Relaxed structures: SrYLuF8

The Lu and Y atoms of SrYLuF8 were arranged in different patterns on the sites that they share. All patterns used one cell of 22 atoms with 4 of these sites, and the atoms and the lattice relaxed.

SrYLuF8 (C2/m), relaxed in PBEsol (GPAW):
{"group": "C2/m", "cell": {"a": 9.638, "b": 10.124, "c": 6.821, "beta": 122.31}, "sites": [["F", "4i", 0.1382, 0.5, 0.001], ["F", "4i", 0.1505, 0, 0.5524], ["F", "8j", 0.0138, 0.1332, 0.8282], ["F", "8j", 0.0576, 0.3599, 0.3657], ["F", "8j", 0.2434, 0.2511, 0.7756], ["Lu", "4h", 0, 0.1781, 0.5], ["Sr", "4i", 0.2463, 0, 0.2629], ["Y", "4g", 0, 0.3216, 0]]}

SrYLuF8 (C2/m), relaxed in r2SCAN (VASP):
{"group": "C2/m", "cell": {"a": 9.661, "b": 10.19, "c": 6.851, "beta": 122.35}, "sites": [["F", "4i", 0.1386, 0.5, 0.0002], ["F", "4i", 0.151, 0, 0.5536], ["F", "8j", 0.0135, 0.1327, 0.8275], ["F", "8j", 0.0585, 0.3593, 0.3668], ["F", "8j", 0.2426, 0.2513, 0.7764], ["Lu", "4h", 0, 0.1776, 0.5], ["Sr", "4i", 0.2463, 0, 0.2618], ["Y", "4g", 0, 0.3215, 0]]}

SrYLuF8 (C2/c), relaxed in PBEsol (GPAW):
{"group": "C2/c", "cell": {"a": 9.657, "b": 10.117, "c": 6.817, "beta": 122.26}, "sites": [["F", "8f", 0.035, 0.3851, 0.0973], ["F", "8f", 0.0365, 0.1135, 0.0969], ["F", "8f", 0.1457, 0.2468, 0.777], ["F", "8f", 0.2489, 0.0011, 0.4985], ["Lu", "4e", 0, 0.0706, 0.75], ["Sr", "4d", 0.25, 0.25, 0.5], ["Y", "4e", 0, 0.4265, 0.75]]}

SrYLuF8 (C2/c), relaxed in r2SCAN (VASP):
{"group": "C2/c", "cell": {"a": 9.685, "b": 10.183, "c": 6.848, "beta": 122.29}, "sites": [["F", "8f", 0.0349, 0.3847, 0.0973], ["F", "8f", 0.0369, 0.1133, 0.0969], ["F", "8f", 0.1462, 0.2458, 0.7774], ["F", "8f", 0.2487, 0.0012, 0.4984], ["Lu", "4e", 0, 0.0702, 0.75], ["Sr", "4d", 0.25, 0.25, 0.5], ["Y", "4e", 0, 0.4258, 0.75]]}
